Relaxed surfaces of Mn3Pt (P63/mmc)

Miller indices refer to the conventional cell with roughly a = 5.2 Å, c = 4.1 Å. A slab's termination, or an adsorbate's site, needn't be the most stable one. Unless it was free, the lattice is the bulk crystal's, which may come from another functional.

A (10-13) slab (48 Mn and 16 Pt atoms, net moment 62.4 μB), relaxed in r2SCAN:
64
Lattice="5.4683 0 0 -2.7595 14.8886 0 0 0 25.4805" pbc="T T F"
Mn 1.536 0.442 7.228
Mn 4.231 0.424 7.316
Mn 2.726 6.607 7.603
Pt 0.053 6.256 7.772
Mn 2.807 13.029 7.808
Pt 0.057 13.065 7.954
Mn 1.416 4.091 8.257
Mn 4.111 4.13 8.317
Mn 1.422 10.766 8.508
Mn -1.332 10.784 8.57
Pt 2.74 1.904 9.018
Mn 0.009 1.927 9.078
Mn 0.016 8.492 9.156
Pt 2.764 8.569 9.327
Mn -1.385 14.496 9.767
Mn 1.322 14.514 9.796
Mn 1.393 6.289 10.029
Mn 4.152 6.284 10.029
Pt 2.695 12.228 10.441
Mn -0.051 12.255 10.471
Pt 0.035 4.035 10.731
Mn 2.776 4.01 10.736
Mn -1.406 9.972 11.178
Mn 1.357 9.955 11.166
Mn 1.44 1.755 11.448
Mn 4.116 1.785 11.418
Pt -0.029 7.73 11.898
Mn 2.688 7.746 11.923
Pt 0 14.393 12.151
Mn 2.755 14.37 12.158
Mn 1.309 5.477 12.638
Mn 4.098 5.463 12.639
Mn -1.39 12.146 12.842
Mn 1.4 12.132 12.843
Mn -0.046 3.239 13.323
Pt 2.709 3.216 13.329
Mn 0.021 9.863 13.557
Pt 2.738 9.878 13.582
Mn 4.028 0.965 14.033
Mn 1.352 0.935 14.063
Mn -1.354 7.637 14.302
Mn 1.352 7.654 14.315
Mn -0.067 13.598 14.745
Pt 2.673 13.573 14.75
Pt 0.014 5.38 15.04
Mn 2.76 5.354 15.01
Mn -1.443 11.325 15.452
Mn 1.316 11.32 15.452
Mn 1.387 3.095 15.684
Mn 4.094 3.113 15.714
Pt -0.056 9.04 16.154
Mn 2.693 9.117 16.324
Mn -0.009 0.794 16.402
Pt 2.728 0.816 16.463
Mn 4.041 6.824 16.91
Mn 1.287 6.843 16.973
Mn -1.402 13.479 17.163
Mn 1.293 13.518 17.223
Pt 2.652 4.544 17.526
Mn -0.099 4.58 17.672
Pt 2.656 11.353 17.708
Mn -0.017 11.002 17.877
Mn 1.238 2.296 18.165
Mn 3.932 2.278 18.253
